Relaxed structures from a DFT study of interstitial W in HfZrO4 (P21)

They can include metastable forms and reference structures, such as a clean host or a free molecule. Learned potentials proposed many of the starting structures, and made any amorphous part.

A periodic cell (Hf16O64WZr16, charge +4, net moment 2 μB), relaxed in HSE06:
97
Lattice="-0.0046 0 10.5321 10.0993 0 5.2652 -0.0023 10.1551 5.266" pbc="T T T"
Zr 1.12 2.52 2.476
Zr 3.866 0.021 2.652
O 2.747 3.114 3.479
O 0.157 1.248 3.8
O 5.124 1.272 3.785
O 0.202 6.341 3.838
O 0.114 3.796 4.074
O 2.769 0.555 4.357
O 4.954 3.737 4.673
O 2.694 6.001 4.726
Hf 3.624 2.198 5.234
Hf 1.054 5.098 5.508
O 2.225 3.427 6.037
O 2.225 8.444 5.999
O 7.372 3.284 6.103
O 4.979 1.226 6.427
O 9.93 1.267 6.444
O 4.839 6.329 6.439
O 2.375 0.938 6.874
O 7.331 0.693 7.039
O 5.178 3.863 7.207
O 7.291 5.918 7.187
O 2.102 5.794 7.28
Zr 1.172 2.552 7.688
Zr 1.188 7.605 7.705
Zr 6.22 7.631 7.698
Zr 6.418 2.385 7.77
Zr 3.843 5.048 8.057
Zr 8.931 5.127 8.076
O 2.887 8.326 8.537
O 2.809 3.209 8.638
O 7.91 8.412 8.599
O 7.695 3.546 8.851
O 5.13 1.292 9.041
O 5.158 6.366 9.005
O 0.173 1.256 9.06
O 0.14 6.348 9.129
O 5.266 8.936 9.201
O 0.127 3.793 9.325
O 0.155 8.861 9.278
O 2.734 0.548 9.548
O 7.794 0.9 9.617
O 7.963 5.956 9.764
O 4.831 3.937 9.932
O 2.781 5.841 9.941
Hf 3.925 7.756 10.232
Hf 3.652 2.146 10.27
Hf 8.938 7.674 10.324
Hf 8.922 2.518 10.373
Hf 6.25 0.006 10.618
Hf 6.519 4.987 10.624
Hf 0.906 5.119 10.647
Hf 6.277 10.128 10.61
Hf 1.13 10.065 10.658
O 2.233 8.368 11.24
O 7.267 8.381 11.223
O 7.278 3.259 11.343
O 2.314 3.461 11.254
W 3.711 4.848 11.376
O 4.965 6.358 11.496
O 9.942 1.241 11.685
O 4.932 1.306 11.656
O 9.857 6.378 11.757
O 4.888 8.843 11.827
O 9.937 8.895 11.888
O 9.87 3.798 11.97
O 2.336 0.981 12.127
O 7.291 0.736 12.327
O 7.224 5.816 12.396
O 4.971 3.925 12.487
O 2.26 5.716 12.482
Zr 1.237 7.597 13.006
Zr 6.228 7.583 12.962
Zr 6.327 2.396 13.064
Zr 3.896 10.084 13.172
Zr 8.854 5.101 13.349
Zr 8.93 10.097 13.276
O 2.929 8.295 13.806
O 7.899 8.335 13.852
O 7.801 3.377 13.981
Zr 3.786 4.893 14.036
O 5.229 6.318 14.405
O 0.21 8.877 14.519
O 5.267 8.912 14.485
O 7.829 0.846 14.919
O 7.896 5.821 15.11
Hf 8.901 2.499 15.595
Hf 8.864 7.616 15.616
Hf 3.908 7.686 15.625
Hf 1.113 10.109 15.923
Hf 6.278 5.018 16.134
O 7.251 8.431 16.475
O 9.896 6.374 17.031
O 4.875 8.911 17.116
O 9.948 3.818 17.217
O 9.96 8.864 17.182
Zr 8.942 10.124 18.525

A periodic cell (Hf16O64WZr16, charge +4, net moment 2 μB), relaxed in DD-RSH-CAM:
97
Lattice="-0.0046 0 10.5321 10.0993 0 5.2652 -0.0023 10.1551 5.266" pbc="T T T"
Zr 1.129 2.501 2.472
Zr 3.859 0.012 2.647
O 2.721 3.127 3.5
O 0.133 1.239 3.772
O 5.101 1.279 3.764
O 0.188 6.332 3.821
O 0.093 3.788 4.095
O 2.739 0.57 4.325
O 4.923 3.75 4.711
O 2.682 6.009 4.715
Hf 3.606 2.178 5.235
Hf 1.06 5.082 5.511
O 2.244 8.462 6.015
O 7.396 3.301 6.134
O 2.24 3.439 6.058
O 4.994 1.226 6.414
O 9.952 1.258 6.419
O 4.86 6.331 6.421
O 2.404 0.962 6.844
O 7.358 0.72 7.013
O 5.212 3.88 7.241
O 7.315 5.94 7.173
O 2.123 5.813 7.27
Zr 1.181 2.534 7.691
Zr 1.189 7.591 7.706
Zr 6.221 7.624 7.698
Zr 6.424 2.376 7.782
Zr 3.841 5.038 8.061
Zr 8.93 5.112 8.074
O 2.866 8.338 8.555
O 7.886 8.434 8.617
O 2.793 3.232 8.653
O 7.669 3.569 8.88
O 0.146 1.245 9.036
O 5.107 1.295 9.026
O 5.131 6.378 8.98
O 0.133 6.329 9.116
O 5.251 8.942 9.211
O 0.101 3.777 9.342
O 0.135 8.849 9.293
O 2.708 0.58 9.521
O 7.767 0.924 9.588
O 7.943 5.974 9.74
O 4.831 3.937 9.954
O 2.783 5.839 9.954
Hf 3.925 7.752 10.232
Hf 3.645 2.144 10.281
Hf 8.933 7.661 10.328
Hf 8.92 2.498 10.376
Hf 6.535 4.967 10.617
Hf 0.911 5.097 10.643
Hf 1.133 10.044 10.649
Hf 6.284 10.121 10.607
O 7.287 8.404 11.241
O 2.329 3.474 11.263
O 2.251 8.386 11.254
O 7.305 3.271 11.369
W 3.727 4.859 11.389
O 4.99 6.356 11.473
O 4.949 1.296 11.641
O 9.964 1.229 11.665
O 9.874 6.369 11.742
O 4.901 8.838 11.841
O 9.952 8.888 11.905
O 9.889 3.787 11.994
O 2.364 1.001 12.097
O 7.318 0.753 12.299
O 7.251 5.832 12.375
O 4.975 3.919 12.507
O 2.282 5.736 12.482
Zr 1.244 7.576 13.007
Zr 6.227 7.567 12.96
Zr 6.336 2.377 13.059
Zr 3.891 10.076 13.172
Zr 8.919 10.08 13.267
Zr 8.846 5.079 13.353
O 2.904 8.322 13.825
O 7.876 8.354 13.866
O 7.77 3.39 14.003
Zr 3.784 4.881 14.048
O 5.204 6.327 14.376
O 0.192 8.867 14.537
O 5.247 8.915 14.495
O 7.799 0.868 14.89
O 7.873 5.836 15.091
Hf 8.889 2.481 15.597
Hf 8.857 7.596 15.619
Hf 3.907 7.68 15.627
Hf 1.121 10.095 15.914
Hf 6.253 10.15 15.877
Hf 6.287 5.006 16.146
O 7.269 8.447 16.489
O 9.912 6.361 17.012
O 4.89 8.907 17.129
O 9.972 3.812 17.239
O 9.975 8.853 17.202
Zr 8.936 10.105 18.518
